Relaxed structures from a DFT study of the bcc Mo(110) / 9 atomic planes of O-terminated monoclinic MoO2(010) / bcc Mo(110) junction

They can include metastable forms and reference structures, such as a clean host or a free molecule. Learned potentials proposed many of the starting structures, and made any amorphous part.

One of the parted halves (Mo78O36), relaxed in r2SCAN with the first 24 atoms held:
114
Lattice="5.497 0 0 -2.8518 15.0243 0 0 0 41" pbc="T T F"
Mo 1.824 1.252 6.5
Mo 4.572 1.252 6.5
Mo -0.026 3.756 6.5
Mo 2.723 3.756 6.5
Mo 0.873 6.26 6.5
Mo 3.622 6.26 6.5
Mo -0.976 8.764 6.5
Mo 1.772 8.764 6.5
Mo -0.077 11.268 6.5
Mo 2.671 11.268 6.5
Mo -1.927 13.772 6.5
Mo 0.822 13.772 6.5
Mo 0 0 8.747
Mo 2.749 0 8.747
Mo 0.899 2.504 8.747
Mo 3.647 2.504 8.747
Mo -0.951 5.008 8.747
Mo 1.798 5.008 8.747
Mo -0.052 7.512 8.747
Mo 2.697 7.512 8.747
Mo -1.901 10.016 8.747
Mo 0.847 10.016 8.747
Mo -1.002 12.52 8.747
Mo 1.746 12.52 8.747
Mo 4.577 1.238 10.974
Mo 1.837 1.258 10.995
Mo -0.026 3.75 10.98
Mo 2.734 3.756 10.974
Mo 0.88 6.264 10.986
Mo 3.618 6.263 10.98
Mo -0.982 8.762 10.995
Mo 1.764 8.768 10.999
Mo -0.09 11.265 11.004
Mo 2.667 11.273 10.999
Mo -1.92 13.778 10.992
Mo 0.815 13.766 10.995
Mo 5.493 0.005 13.236
Mo 0.911 2.488 13.202
Mo 3.677 2.502 13.246
Mo -0.935 4.999 13.189
Mo 1.779 5.001 13.219
Mo -0.103 7.516 13.235
Mo 2.674 7.485 13.244
Mo 0.829 10.026 13.229
Mo 1.754 12.531 13.236
Mo -0.081 15.003 13.249
Mo 3.561 9.988 13.278
Mo -1.022 12.494 13.268
Mo 2.841 3.822 15.344
Mo 0.698 6.132 15.423
Mo 1.643 8.688 15.446
Mo -0.141 11.233 15.447
Mo 1.898 1.286 15.467
Mo 0.011 3.583 15.536
Mo 3.588 6.248 15.532
Mo -1.005 8.762 15.533
Mo -1.934 13.829 15.459
Mo 4.533 1.123 15.62
Mo 2.506 11.223 15.58
Mo 0.72 13.655 15.617
O 0.64 0.41 16.77
O 1.653 2.97 16.763
O 2.219 13.006 16.77
O 2.978 7.916 16.888
O -1.398 10.469 16.914
O 1.425 5.72 17.229
Mo 3.492 2.525 17.637
Mo -0.311 4.735 17.839
Mo 1.029 7.595 17.811
Mo -1.642 12.444 17.761
Mo -0.437 14.82 17.777
Mo 2.387 9.685 17.959
O -0.613 6.681 18.726
O 3.53 4.31 18.784
O 2.271 1.516 18.926
O 0.723 9.304 18.854
O 2.256 11.485 18.897
O -1.895 14.087 18.928
O 4.905 1.728 18.989
O 0.875 14.072 19.138
O -0.537 11.708 19.161
O 0.859 4.149 19.342
O 2.041 6.835 19.4
O 3.649 9.122 19.403
Mo 5.232 0.057 20.074
Mo 0.917 2.212 20.131
Mo 2.47 5.066 20.245
Mo 3.756 7.198 20.228
Mo 1.024 12.209 20.196
Mo -0.295 10.095 20.315
O -0.134 8.214 21.24
O 2.509 13.259 21.208
O 1.242 0.583 21.297
O 2.49 3.179 21.258
O 4.126 5.484 21.253
O 1.337 10.522 21.327
O 4.055 0.647 21.583
O -0.107 2.956 21.685
O -0.096 13.076 21.678
O 2.757 8.013 21.775
O 1.37 5.663 21.919
O -1.424 10.689 21.927
Mo 3.693 2.381 22.46
Mo -1.832 12.6 22.528
Mo -0.377 14.902 22.49
Mo 0.986 7.515 22.557
Mo -0.38 4.774 22.71
Mo 2.384 9.808 22.749
O -0.348 6.516 23.497
O 2.361 11.554 23.496
O 2.918 1.245 23.804
O 4.409 3.584 23.894
O -1.239 13.693 23.863
O 1.642 8.593 23.989

One of the parted halves (Mo78O36, net moment 2 μB), relaxed in r2SCAN with the first 24 atoms held:
114
Lattice="5.497 0 0 -2.8518 15.0243 0 0 0 41" pbc="T T F"
Mo 1.824 1.252 6.5
Mo 4.572 1.252 6.5
Mo -0.026 3.756 6.5
Mo 2.723 3.756 6.5
Mo 0.873 6.26 6.5
Mo 3.622 6.26 6.5
Mo -0.976 8.764 6.5
Mo 1.772 8.764 6.5
Mo -0.077 11.268 6.5
Mo 2.671 11.268 6.5
Mo -1.927 13.772 6.5
Mo 0.822 13.772 6.5
Mo 0 0 8.747
Mo 2.749 0 8.747
Mo 0.899 2.504 8.747
Mo 3.647 2.504 8.747
Mo -0.951 5.008 8.747
Mo 1.798 5.008 8.747
Mo -0.052 7.512 8.747
Mo 2.697 7.512 8.747
Mo -1.901 10.016 8.747
Mo 0.847 10.016 8.747
Mo -1.002 12.52 8.747
Mo 1.746 12.52 8.747
Mo 4.578 1.239 10.975
Mo 1.837 1.258 10.996
Mo -0.026 3.749 10.98
Mo 2.733 3.756 10.975
Mo 0.88 6.264 10.986
Mo 3.617 6.263 10.98
Mo -0.983 8.761 10.996
Mo 1.764 8.768 10.998
Mo -0.09 11.265 11.004
Mo 2.667 11.274 10.998
Mo -1.919 13.778 10.991
Mo 0.815 13.766 10.995
Mo 5.494 0.005 13.234
Mo 0.909 2.489 13.205
Mo 3.677 2.502 13.246
Mo -0.936 4.999 13.191
Mo 1.778 5 13.221
Mo -0.101 7.514 13.231
Mo 2.674 7.483 13.245
Mo 0.83 10.024 13.228
Mo 1.755 12.531 13.234
Mo -0.08 15.003 13.249
Mo 3.562 9.986 13.276
Mo -1.02 12.494 13.268
Mo 2.837 3.82 15.347
Mo 0.695 6.132 15.428
Mo 1.641 8.684 15.447
Mo -0.14 11.236 15.445
Mo 1.897 1.288 15.465
Mo 0.004 3.584 15.546
Mo 3.591 6.249 15.529
Mo -1.007 8.765 15.532
Mo -1.934 13.828 15.457
Mo 4.533 1.124 15.621
Mo 2.511 11.217 15.579
Mo 0.723 13.656 15.62
O 0.64 0.409 16.768
O 1.646 2.968 16.765
O 2.221 13.002 16.766
O 2.982 7.912 16.886
O -1.388 10.451 16.907
O 1.424 5.715 17.231
Mo 3.478 2.518 17.643
Mo -1.639 12.427 17.748
Mo 1.037 7.59 17.812
Mo -0.441 14.827 17.775
Mo -0.318 4.735 17.859
Mo 2.384 9.687 17.96
O -0.605 6.677 18.707
O 3.538 4.272 18.798
O 0.725 9.29 18.861
O 2.26 11.475 18.872
O -1.883 14.062 18.903
O 2.262 1.524 18.952
O 4.899 1.723 18.991
O 0.866 14.066 19.129
O -0.541 11.697 19.163
O 0.847 4.146 19.341
O 2.065 6.831 19.404
O 3.646 9.131 19.401
Mo 5.226 0.014 20.069
Mo 0.883 2.218 20.135
Mo 3.779 7.21 20.228
Mo 1.03 12.222 20.192
Mo 2.458 5.06 20.271
Mo -0.304 10.086 20.317
O 4.179 5.52 21.237
O 2.536 13.241 21.201
O 1.214 0.581 21.308
O 2.457 3.162 21.291
O -0.115 8.204 21.261
O 1.341 10.538 21.324
O 4.044 0.621 21.6
O -0.153 2.949 21.701
O -0.094 13.081 21.686
O 2.776 8.023 21.803
O 1.405 5.684 21.969
O -1.408 10.695 21.953
Mo 3.638 2.336 22.439
Mo -1.826 12.606 22.541
Mo -0.398 14.893 22.491
Mo 1.016 7.541 22.566
Mo -0.358 4.822 22.734
Mo 2.392 9.829 22.751
O 2.362 11.591 23.504
O -0.289 6.551 23.557
O 2.923 1.222 23.815
O 4.271 3.621 23.827
O -1.255 13.717 23.879
O 1.623 8.641 24.004

One of the parted halves (Mo60), relaxed in r2SCAN with the first 24 atoms held:
60
Lattice="5.497 0 0 -2.8518 15.0243 0 0 0 41" pbc="T T F"
Mo 1.916 2.275 31.749
Mo 4.664 2.275 31.749
Mo 0.066 4.779 31.749
Mo 2.815 4.779 31.749
Mo 0.965 7.283 31.749
Mo 3.714 7.283 31.749
Mo -0.884 9.787 31.749
Mo 1.864 9.787 31.749
Mo 0.015 12.291 31.749
Mo 2.763 12.291 31.749
Mo -1.835 14.795 31.749
Mo 0.914 14.795 31.749
Mo 0.092 1.023 33.996
Mo 2.841 1.023 33.996
Mo 0.991 3.527 33.996
Mo 3.74 3.527 33.996
Mo -0.858 6.031 33.996
Mo 1.89 6.031 33.996
Mo 0.041 8.535 33.996
Mo 2.789 8.535 33.996
Mo -1.809 11.039 33.996
Mo 0.939 11.039 33.996
Mo -0.91 13.543 33.996
Mo 1.838 13.543 33.996
Mo 0.092 1.023 25.104
Mo 2.842 1.023 25.105
Mo 0.992 3.527 25.105
Mo 3.74 3.527 25.105
Mo -0.857 6.031 25.104
Mo 1.891 6.032 25.105
Mo 0.039 8.535 25.105
Mo 2.789 8.536 25.105
Mo -1.808 11.039 25.104
Mo 0.941 11.039 25.105
Mo -0.91 13.543 25.105
Mo 1.839 13.543 25.104
Mo 1.916 2.275 27.25
Mo 4.665 2.275 27.25
Mo 0.067 4.779 27.249
Mo 2.816 4.779 27.25
Mo 0.966 7.283 27.25
Mo 3.714 7.283 27.25
Mo -0.884 9.787 27.25
Mo 1.865 9.787 27.25
Mo 0.015 12.291 27.25
Mo 2.764 12.291 27.25
Mo -1.834 14.795 27.249
Mo 0.914 14.796 27.25
Mo 0.092 1.023 29.504
Mo 2.841 1.023 29.504
Mo 0.991 3.527 29.504
Mo 3.74 3.527 29.504
Mo -0.858 6.031 29.504
Mo 1.89 6.031 29.504
Mo 0.041 8.535 29.504
Mo 2.789 8.535 29.504
Mo -1.809 11.039 29.504
Mo 0.939 11.039 29.504
Mo -0.91 13.543 29.504
Mo 1.839 13.543 29.504
